Relaxed crystal structures

Ba12Rh5Ag (C2/m), relaxed in r2SCAN+rVV10:
{"group": "C2/m", "cell": {"a": 7.828, "b": 13.542, "c": 14.707, "beta": 100.41}, "sites": [["Ba", "4i", 0.1013, 0, 0.3827], ["Ba", "4i", 0.2983, 0, 0.8904], ["Ba", "8j", 0.14, 0.3203, 0.3828], ["Ba", "8j", 0.2047, 0.1656, 0.1088], ["Rh", "2a", 0, 0, 0], ["Rh", "4g", 0, 0.3346, 0], ["Rh", "4h", 0, 0.1665, 0.5], ["Ag", "2d", 0, 0.5, 0.5]]}

Rh4AgP12 (Im-3), relaxed in r2SCAN+rVV10:
{"group": "Im-3", "cell": {"a": 8.052}, "sites": [["Ag", "2a", 0, 0, 0], ["Rh", "8c", 0.25, 0.25, 0.25], ["P", "24g", 0, 0.3539, 0.1388]]}

AgRh3Se8 (R-3), relaxed in r2SCAN+rVV10:
{"group": "R-3", "cell": {"a": 8.69, "c": 10.576}, "sites": [["Ag", "3a", 0, 0, 0], ["Rh", "9e", 0.5, 0, 0], ["Se", "6c", 0, 0, 0.377], ["Se", "18f", 0.2587, 0.9889, 0.8654]]}

RuRh3AgP12 (R-3), relaxed in r2SCAN+rVV10:
{"group": "R-3", "cell": {"a": 11.392, "c": 6.934}, "sites": [["Ag", "3a", 0, 0, 0], ["Ru", "3b", 0, 0, 0.5], ["Rh", "9d", 0.5, 0, 0.5], ["P", "18f", 0.1641, 0.9745, 0.3313], ["P", "18f", 0.072, 0.7881, 0.1448]]}

AgRh3As2Se6 (P1), relaxed in r2SCAN+rVV10:
{"group": "P1", "cell": {"a": 6.111, "b": 6.05, "c": 6.111, "alpha": 90.41, "beta": 89.72, "gamma": 89.54}, "sites": [["Ag", "1a", 0, 0, 0], ["Rh", "1a", 0.0113, 0.5094, 0.5038], ["Rh", "1a", 0.5, 0.0178, 0.4987], ["Rh", "1a", 0.4963, 0.5094, 0.0036], ["As", "1a", 0.3812, 0.3937, 0.3795], ["Se", "1a", 0.6181, 0.625, 0.6173], ["As", "1a", 0.1272, 0.6098, 0.8764], ["Se", "1a", 0.8774, 0.1373, 0.5988], ["Se", "1a", 0.5938, 0.8868, 0.1237], ["Se", "1a", 0.8856, 0.4127, 0.1185], ["Se", "1a", 0.1271, 0.8871, 0.406], ["Se", "1a", 0.4013, 0.1394, 0.8756]]}

AgRh2Ir3Sb4Se8 (P-3), relaxed in r2SCAN+rVV10:
{"group": "P-3", "cell": {"a": 8.779, "c": 10.794}, "sites": [["Rh", "1a", 0, 0, 0], ["Rh", "3e", 0.5, 0, 0], ["Ag", "2d", "1/3", "2/3", 0.6647], ["Ir", "6g", 0.1615, 0.3307, 0.3382], ["Se", "2c", 0, 0, 0.3827], ["Se", "2d", "1/3", "2/3", 0.0395], ["Sb", "2d", "1/3", "2/3", 0.2884], ["Sb", "6g", 0.2435, 0.9917, 0.8695], ["Se", "6g", 0.593, 0.6545, 0.5351], ["Se", "6g", 0.0689, 0.6633, 0.7955]]}

AgRh2Ir3As4Te8 (P-3), relaxed in r2SCAN+rVV10:
{"group": "P-3", "cell": {"a": 8.976, "c": 11.067}, "sites": [["Rh", "1a", 0, 0, 0], ["Rh", "3e", 0.5, 0, 0], ["Ag", "2d", "1/3", "2/3", 0.6772], ["Ir", "6g", 0.1714, 0.3342, 0.3223], ["Te", "2c", 0, 0, 0.3647], ["Te", "2d", "1/3", "2/3", 0.0489], ["As", "2d", "1/3", "2/3", 0.2878], ["As", "6g", 0.2478, 0.9989, 0.8796], ["Te", "6g", 0.5925, 0.6707, 0.5348], ["Te", "6g", 0.0753, 0.6762, 0.8041]]}

Ag2PtRh6Ir3Sb9Te15 (P3), relaxed in r2SCAN+rVV10:
{"group": "P3", "cell": {"a": 9.213, "c": 11.305}, "sites": [["Pt", "1a", 0, 0, 0.0014], ["Rh", "3d", 0.4993, -0.0003, 0.0005], ["Ag", "1b", "1/3", "2/3", 0.6679], ["Ag", "1c", "2/3", "1/3", 0.3318], ["Ir", "3d", 0.1659, 0.3316, 0.3309], ["Rh", "3d", 0.8346, 0.6677, 0.6701], ["Sb", "1a", 0, 0, 0.3688], ["Te", "1a", 0, 0, 0.6259], ["Te", "1b", "1/3", "2/3", 0.0409], ["Sb", "1b", "1/3", "2/3", 0.2941], ["Sb", "1c", "2/3", "1/3", 0.707], ["Te", "1c", "2/3", "1/3", 0.9605], ["Sb", "3d", 0.2507, 0.0002, 0.8748], ["Sb", "3d", 0.7482, -0.0001, 0.1271], ["Te", "3d", 0.5976, 0.6684, 0.5358], ["Te", "3d", 0.0681, 0.6623, 0.7983], ["Te", "3d", 0.9314, 0.3367, 0.203], ["Te", "3d", 0.4026, 0.3322, 0.4635]]}

AgRh2Ir3Sb4Te2Se6 (P-3), relaxed in r2SCAN+rVV10:
{"group": "P-3", "cell": {"a": 8.945, "c": 10.812}, "sites": [["Rh", "1a", 0, 0, 0], ["Rh", "3e", 0.5, 0, 0], ["Ag", "2d", "1/3", "2/3", 0.6647], ["Ir", "6g", 0.1644, 0.3355, 0.3371], ["Te", "2c", 0, 0, 0.3724], ["Te", "2d", "1/3", "2/3", 0.0371], ["Sb", "2d", "1/3", "2/3", 0.2957], ["Sb", "6g", 0.2443, 0.9906, 0.8708], ["Se", "6g", 0.594, 0.6527, 0.535], ["Se", "6g", 0.0666, 0.6641, 0.7951]]}

AgRh2Ir3Sb4Te8 (P-3), relaxed in r2SCAN+rVV10:
{"group": "P-3", "cell": {"a": 9.197, "c": 11.314}, "sites": [["Rh", "1a", 0, 0, 0], ["Rh", "3e", 0.5, 0, 0], ["Ag", "2d", "1/3", "2/3", 0.6695], ["Ir", "6g", 0.1655, 0.3318, 0.3309], ["Te", "2c", 0, 0, 0.3696], ["Te", "2d", "1/3", "2/3", 0.04], ["Sb", "2d", "1/3", "2/3", 0.2927], ["Sb", "6g", 0.248, 1.0008, 0.8764], ["Te", "6g", 0.5956, 0.6678, 0.5369], ["Te", "6g", 0.0698, 0.663, 0.798]]}

Ag2Rh4Ir6Sb8Te7Se9 (P3), relaxed in r2SCAN+rVV10:
{"group": "P3", "cell": {"a": 9.003, "c": 10.954}, "sites": [["Rh", "1a", 0, 0, 0], ["Rh", "3d", 0.5004, 0.0004, 0.0007], ["Ag", "1b", "1/3", "2/3", 0.6818], ["Ag", "1c", "2/3", "1/3", 0.33], ["Ir", "3d", 0.1653, 0.3335, 0.3322], ["Ir", "3d", 0.8387, 0.6666, 0.6675], ["Te", "1a", 0, 0, 0.3715], ["Te", "1a", 0, 0, 0.6291], ["Te", "1b", "1/3", "2/3", 0.0364], ["Te", "1c", "2/3", "1/3", 0.9634], ["Sb", "1b", "1/3", "2/3", 0.2912], ["Sb", "1c", "2/3", "1/3", 0.7066], ["Sb", "3d", 0.2448, 0.9928, 0.8737], ["Sb", "3d", 0.7573, 0.0116, 0.1273], ["Te", "3d", 0.5902, 0.6566, 0.5379], ["Se", "3d", 0.4026, 0.3382, 0.463], ["Se", "3d", 0.0666, 0.6656, 0.8011], ["Se", "3d", 0.9348, 0.3363, 0.2032]]}

AgRh2Ir3Sb4Te2Se6 (P-3), relaxed in LDA:
{"group": "P-3", "cell": {"a": 8.849, "c": 10.676}, "sites": [["Rh", "1a", 0, 0, 0], ["Rh", "3e", 0.5, 0, 0], ["Ag", "2d", "1/3", "2/3", 0.6652], ["Ir", "6g", 0.1639, 0.3354, 0.338], ["Te", "2c", 0, 0, 0.3712], ["Te", "2d", "1/3", "2/3", 0.0359], ["Sb", "2d", "1/3", "2/3", 0.2966], ["Sb", "6g", 0.2449, 0.9913, 0.8712], ["Se", "6g", 0.5941, 0.6552, 0.5363], ["Se", "6g", 0.067, 0.6618, 0.7943]]}

AgRh2Ir3Sb4Te2Se6 (P-1), relaxed in r2SCAN+rVV10:
{"group": "P-1", "cell": {"a": 8.945, "b": 8.949, "c": 10.82, "alpha": 90.02, "beta": 89.83, "gamma": 120.09}, "sites": [["Ir", "1a", 0, 0, 0], ["Ir", "1d", 0.5, 0, 0], ["Rh", "1c", 0, 0.5, 0], ["Rh", "1e", 0.5, 0.5, 0], ["Ag", "2i", 0.3316, 0.6661, 0.6648], ["Rh", "2i", 0.1637, 0.3349, 0.3366], ["Ir", "2i", 0.6644, 0.8286, 0.3372], ["Ir", "2i", 0.1709, 0.8347, 0.3367], ["Te", "2i", 0.0008, 0, 0.3724], ["Te", "2i", 0.333, 0.6661, 0.0376], ["Sb", "2i", 0.3328, 0.6655, 0.2962], ["Sb", "2i", 0.2443, 0.9898, 0.87], ["Sb", "2i", 0.0096, 0.2543, 0.8703], ["Sb", "2i", 0.7471, 0.7562, 0.8704], ["Se", "2i", 0.5929, 0.6513, 0.5345], ["Se", "2i", 0.3471, 0.9414, 0.5347], ["Se", "2i", 0.0581, 0.4067, 0.5346], ["Se", "2i", 0.0652, 0.6628, 0.7961], ["Se", "2i", 0.3364, 0.4027, 0.7951], ["Se", "2i", 0.597, 0.9329, 0.7956]]}

AgRh2Ir3Sb4Te2Se6 (P3), relaxed in r2SCAN+rVV10:
{"group": "P3", "cell": {"a": 8.899, "c": 10.919}, "sites": [["Rh", "1a", 0, 0, 0], ["Rh", "3d", 0.5001, 0.0007, 0], ["Ag", "1b", "1/3", "2/3", 0.6828], ["Ag", "1c", "2/3", "1/3", 0.3294], ["Ir", "3d", 0.1655, 0.3336, 0.3316], ["Ir", "3d", 0.8412, 0.6697, 0.6678], ["Te", "1a", 0, 0, 0.378], ["Se", "1a", 0, 0, 0.6257], ["Se", "1b", "1/3", "2/3", 0.0367], ["Se", "1c", "2/3", "1/3", 0.9611], ["Sb", "1b", "1/3", "2/3", 0.2814], ["Sb", "1c", "2/3", "1/3", 0.7137], ["Sb", "3d", 0.2443, 0.9937, 0.8731], ["Sb", "3d", 0.7568, 0.0111, 0.1267], ["Te", "3d", 0.5906, 0.659, 0.5384], ["Se", "3d", 0.4045, 0.3389, 0.4632], ["Se", "3d", 0.0686, 0.6654, 0.8017], ["Se", "3d", 0.933, 0.337, 0.2021]]}
